Relaxed structures from a DFT study of Ru(tmm) adsorbed on Ru/Si-terminated CsCl-type RuSi(110)

They can include metastable forms and reference structures, such as a clean host or a free molecule. Learned potentials proposed many of the starting structures, and made any amorphous part.

A slab (C4H6Ru33Si32), relaxed in rev-vdW-DF2 with the first 32 atoms held:
75
Lattice="10.1525 0 0 -3.3842 9.5719 0 0 0 22.5" pbc="T T F"
Ru 0.846 1.196 6
Si 3.384 1.196 6
Ru 5.922 1.196 6
Si 8.46 1.196 6
Si 0 3.59 6
Ru 2.538 3.59 6
Si 5.076 3.59 6
Ru 7.614 3.59 6
Ru -0.846 5.982 6
Si 1.692 5.982 6
Ru 4.23 5.982 6
Si 6.768 5.982 6
Si -1.692 8.375 6
Ru 0.846 8.375 6
Si 3.384 8.375 6
Ru 5.922 8.375 6
Si 0 0 8.072
Ru 2.538 0 8.072
Si 5.076 0 8.072
Ru 7.614 0 8.072
Ru -0.846 2.393 8.072
Si 1.692 2.393 8.072
Ru 4.23 2.393 8.072
Si 6.768 2.393 8.072
Si -1.692 4.786 8.072
Ru 0.846 4.786 8.072
Si 3.384 4.786 8.072
Ru 5.922 4.786 8.072
Ru -2.538 7.179 8.072
Si 0 7.179 8.072
Ru 2.538 7.179 8.072
Si 5.076 7.179 8.072
Ru 0.842 1.197 10.071
Ru 5.927 1.195 10.07
Ru 2.554 3.585 10.073
Ru 7.58 3.609 10.101
Ru 4.259 5.957 10.11
Ru 0.848 8.366 10.092
Ru 5.932 8.372 10.096
Si 3.397 1.205 10.153
Si 8.45 1.185 10.163
Si 0.005 3.589 10.184
Si 5.063 3.577 10.174
Ru -0.877 6.005 10.152
Si 1.687 5.962 10.229
Si -1.687 8.397 10.207
Si 3.38 8.371 10.17
Si 6.761 5.996 10.264
Ru 2.558 0.094 12.106
Ru 9.274 2.344 12.095
Ru 4.263 2.382 12.111
Ru 2.567 7.196 12.129
Ru 4.207 9.571 12.119
Si 10.149 0.003 12.238
Si 8.32 4.594 12.227
Ru 0.892 4.673 12.166
Si 5.077 7.208 12.205
Ru 7.556 7.267 12.242
Si 5.101 0.017 12.335
Si 1.692 2.402 12.267
Si 6.755 2.37 12.274
Si 3.331 4.755 12.265
Ru 5.9 4.794 12.252
Si 0.108 7.446 12.277
Ru -0.714 5.846 13.727
C 6.466 4.852 14.429
C 7.169 7.281 14.453
H 6.108 7.539 14.578
H 6.741 3.86 14.809
H 5.48 5.128 14.838
C 7.481 5.885 14.793
H -2.356 8.023 14.961
C -1.552 5.622 15.66
H -1.42 4.608 16.054
H -1.184 6.424 16.31

A slab (C4H6Ru33Si32), relaxed in rev-vdW-DF2 with the first 32 atoms held:
75
Lattice="10.1525 0 0 -3.3842 9.5719 0 0 0 22.5" pbc="T T F"
Ru 0.846 1.196 6
Si 3.384 1.196 6
Ru 5.922 1.196 6
Si 8.46 1.196 6
Si 0 3.59 6
Ru 2.538 3.59 6
Si 5.076 3.59 6
Ru 7.614 3.59 6
Ru -0.846 5.982 6
Si 1.692 5.982 6
Ru 4.23 5.982 6
Si 6.768 5.982 6
Si -1.692 8.375 6
Ru 0.846 8.375 6
Si 3.384 8.375 6
Ru 5.922 8.375 6
Si 0 0 8.072
Ru 2.538 0 8.072
Si 5.076 0 8.072
Ru 7.614 0 8.072
Ru -0.846 2.393 8.072
Si 1.692 2.393 8.072
Ru 4.23 2.393 8.072
Si 6.768 2.393 8.072
Si -1.692 4.786 8.072
Ru 0.846 4.786 8.072
Si 3.384 4.786 8.072
Ru 5.922 4.786 8.072
Ru -2.538 7.179 8.072
Si 0 7.179 8.072
Ru 2.538 7.179 8.072
Si 5.076 7.179 8.072
Ru 0.836 1.199 10.104
Ru 5.918 1.2 10.091
Ru 2.544 3.586 10.082
Ru 7.604 3.59 10.08
Ru -0.829 5.97 10.065
Ru 4.224 5.992 10.104
Ru 0.842 8.386 10.08
Ru 5.94 8.363 10.111
Si 3.38 1.197 10.183
Si 8.45 1.19 10.197
Si 0.006 3.593 10.163
Si 5.074 3.593 10.183
Si 1.691 5.976 10.163
Si 6.771 5.98 10.194
Si -1.689 8.374 10.194
Si 3.387 8.387 10.197
Ru 2.539 0.008 12.132
Ru 7.599 0.011 12.142
Ru 4.217 2.402 12.126
Ru -0.863 2.465 12.115
Ru 0.868 4.77 12.12
Ru 5.915 4.782 12.132
Ru 2.464 7.17 12.115
Si 5.092 0.017 12.242
Si 6.758 2.372 12.242
Ru -2.466 7.127 12.164
Si 0.05 0.23 12.332
Si 1.691 2.404 12.302
Si -1.678 4.829 12.251
Si 3.374 4.783 12.302
Si 4.876 7.055 12.333
Si -0.037 7.151 12.251
Ru 6.211 8.171 13.892
H 8.509 0.867 15.274
H 3.71 8.439 15.274
C 9.377 0.223 15.422
C 4.607 7.836 15.422
H 0.174 0.732 15.6
H 4.445 6.771 15.6
C 6.977 7.629 15.89
C 5.802 8.46 15.908
H 6.881 6.562 16.095
H -2.201 8.076 16.095

A slab (C4H6Ru33Si32), relaxed in rev-vdW-DF2 with the first 32 atoms held:
75
Lattice="10.1525 0 0 -3.3842 9.5719 0 0 0 22.5" pbc="T T F"
Ru 0.846 1.196 6
Si 3.384 1.196 6
Ru 5.922 1.196 6
Si 8.46 1.196 6
Si 0 3.59 6
Ru 2.538 3.59 6
Si 5.076 3.59 6
Ru 7.614 3.59 6
Ru -0.846 5.982 6
Si 1.692 5.982 6
Ru 4.23 5.982 6
Si 6.768 5.982 6
Si -1.692 8.375 6
Ru 0.846 8.375 6
Si 3.384 8.375 6
Ru 5.922 8.375 6
Si 0 0 8.072
Ru 2.538 0 8.072
Si 5.076 0 8.072
Ru 7.614 0 8.072
Ru -0.846 2.393 8.072
Si 1.692 2.393 8.072
Ru 4.23 2.393 8.072
Si 6.768 2.393 8.072
Si -1.692 4.786 8.072
Ru 0.846 4.786 8.072
Si 3.384 4.786 8.072
Ru 5.922 4.786 8.072
Ru -2.538 7.179 8.072
Si 0 7.179 8.072
Ru 2.538 7.179 8.072
Si 5.076 7.179 8.072
Ru 0.846 1.208 10.079
Ru 2.559 3.575 10.113
Ru 7.606 3.583 10.099
Ru -0.844 5.981 10.067
Ru 4.22 5.979 10.079
Ru 0.849 8.385 10.098
Ru 5.939 8.364 10.054
Si 3.382 1.202 10.229
Ru 5.89 1.219 10.155
Si 8.466 1.192 10.197
Si -0.009 3.591 10.177
Si 5.071 3.589 10.229
Si 1.687 5.99 10.177
Si 6.778 5.989 10.155
Si -1.696 8.364 10.155
Si 3.39 8.371 10.198
Ru -0.832 2.411 12.133
Ru 0.826 4.801 12.108
Ru 5.929 4.875 12.111
Ru -2.518 7.164 12.113
Ru 2.526 7.16 12.133
Ru -0.928 9.537 12.111
Si 1.678 2.404 12.21
Si 3.369 4.795 12.21
Ru 4.323 9.508 12.156
Ru 4.159 2.443 12.292
Si 6.817 2.613 12.272
Si -1.679 4.81 12.321
Si -0.019 7.158 12.322
Si 5.091 7.215 12.276
Si 1.499 9.451 12.27
Si 6.74 9.545 12.277
Ru 6.204 0.993 13.816
C 3.729 2.748 14.504
H 2.729 2.358 14.727
H 3.774 3.82 14.729
H 3.775 0.064 15.111
H 6.276 3.582 15.131
C 4.783 1.995 15.196
C 4.702 0.583 15.368
C 6.088 2.534 15.378
H 5.316 0.1 16.136
H 6.743 2.105 16.145

A slab (C4H6Ru33Si32), relaxed in rev-vdW-DF2 with the first 32 atoms held:
75
Lattice="10.1525 0 0 -3.3842 9.5719 0 0 0 22.5" pbc="T T F"
Ru 0.846 1.196 6
Si 3.384 1.196 6
Ru 5.922 1.196 6
Si 8.46 1.196 6
Si 0 3.59 6
Ru 2.538 3.59 6
Si 5.076 3.59 6
Ru 7.614 3.59 6
Ru -0.846 5.982 6
Si 1.692 5.982 6
Ru 4.23 5.982 6
Si 6.768 5.982 6
Si -1.692 8.375 6
Ru 0.846 8.375 6
Si 3.384 8.375 6
Ru 5.922 8.375 6
Si 0 0 8.072
Ru 2.538 0 8.072
Si 5.076 0 8.072
Ru 7.614 0 8.072
Ru -0.846 2.393 8.072
Si 1.692 2.393 8.072
Ru 4.23 2.393 8.072
Si 6.768 2.393 8.072
Si -1.692 4.786 8.072
Ru 0.846 4.786 8.072
Si 3.384 4.786 8.072
Ru 5.922 4.786 8.072
Ru -2.538 7.179 8.072
Si 0 7.179 8.072
Ru 2.538 7.179 8.072
Si 5.076 7.179 8.072
Ru 0.85 1.189 10.081
Ru 5.917 1.192 10.077
Ru 2.5 3.597 10.105
Ru 7.628 3.575 10.075
Ru -0.825 5.962 10.102
Ru 4.201 5.982 10.111
Ru 0.861 8.363 10.107
Ru 5.915 8.363 10.099
Si 3.384 1.199 10.176
Si 8.47 1.201 10.157
Si -0.011 3.581 10.184
Si 5.097 3.599 10.206
Si 1.694 6.008 10.24
Si 6.776 6 10.173
Si -1.689 8.387 10.179
Si 3.399 8.384 10.211
Ru 2.547 0.018 12.128
Ru 7.641 0.079 12.119
Ru -0.824 2.381 12.114
Ru 4.233 2.375 12.117
Ru 5.986 4.819 12.133
Ru -2.522 7.197 12.118
Si 5.097 0.02 12.211
Si 3.235 4.607 12.202
Ru 0.811 4.824 12.239
Si -0.012 7.206 12.189
Ru 2.539 7.247 12.21
Si 0.026 0 12.304
Si 1.68 2.375 12.273
Si 6.771 2.472 12.267
Si 8.421 4.757 12.258
Si 5.171 7.377 12.398
Ru 4.248 5.683 13.861
H 1.798 7.55 14.189
C 1.208 4.848 14.456
C 2.635 6.983 14.66
H 1.225 3.815 14.824
H 0.285 5.324 14.821
C 2.392 5.599 14.972
H 3.186 7.626 15.354
C 3.457 5.022 15.743
H 3.466 3.942 15.914
H 3.942 5.627 16.517

A slab (C4H6Ru33Si32), relaxed in rev-vdW-DF2 with the first 32 atoms held:
75
Lattice="10.1525 0 0 -3.3842 9.5719 0 0 0 22.5" pbc="T T F"
Ru 0.846 1.196 6
Si 3.384 1.196 6
Ru 5.922 1.196 6
Si 8.46 1.196 6
Si 0 3.59 6
Ru 2.538 3.59 6
Si 5.076 3.59 6
Ru 7.614 3.59 6
Ru -0.846 5.982 6
Si 1.692 5.982 6
Ru 4.23 5.982 6
Si 6.768 5.982 6
Si -1.692 8.375 6
Ru 0.846 8.375 6
Si 3.384 8.375 6
Ru 5.922 8.375 6
Si 0 0 8.072
Ru 2.538 0 8.072
Si 5.076 0 8.072
Ru 7.614 0 8.072
Ru -0.846 2.393 8.072
Si 1.692 2.393 8.072
Ru 4.23 2.393 8.072
Si 6.768 2.393 8.072
Si -1.692 4.786 8.072
Ru 0.846 4.786 8.072
Si 3.384 4.786 8.072
Ru 5.922 4.786 8.072
Ru -2.538 7.179 8.072
Si 0 7.179 8.072
Ru 2.538 7.179 8.072
Si 5.076 7.179 8.072
Ru 0.829 1.212 10.065
Ru 5.917 1.23 10.113
Ru 2.592 3.567 10.098
Ru 7.617 3.603 10.088
Ru -0.821 5.998 10.109
Ru 4.232 5.983 10.1
Ru 0.843 8.422 10.104
Ru 5.93 8.366 10.08
Si 3.378 1.206 10.195
Si 8.461 1.199 10.161
Si -0.015 3.579 10.161
Si 5.091 3.601 10.204
Si 1.693 5.985 10.2
Si 6.776 5.988 10.181
Si 3.378 8.349 10.191
Si -1.7 8.37 10.203
Ru 2.466 0.067 12.14
Ru 9.266 2.385 12.128
Ru 0.865 4.677 12.107
Ru 5.945 4.798 12.128
Ru 7.606 7.156 12.148
Ru 4.282 9.561 12.099
Si 0.032 0.004 12.246
Si 5.235 0.024 12.237
Si 1.641 2.332 12.22
Ru 4.236 2.37 12.242
Si 3.39 4.792 12.233
Ru 2.507 7.147 12.151
Si 6.761 2.385 12.26
Si 8.463 4.75 12.321
Si 5.03 7.157 12.277
Si -0.075 6.864 12.412
Ru 0.497 8.66 13.871
C 4.152 2.258 14.504
H 6.279 0.494 14.813
H 3.242 2.813 14.765
H 5.035 2.83 14.816
C 4.152 0.917 15.129
C 5.325 0.086 15.155
H 1.992 0.697 15.401
C 2.969 0.222 15.519
H 2.031 8.892 15.936
H -0.347 9.054 16.325
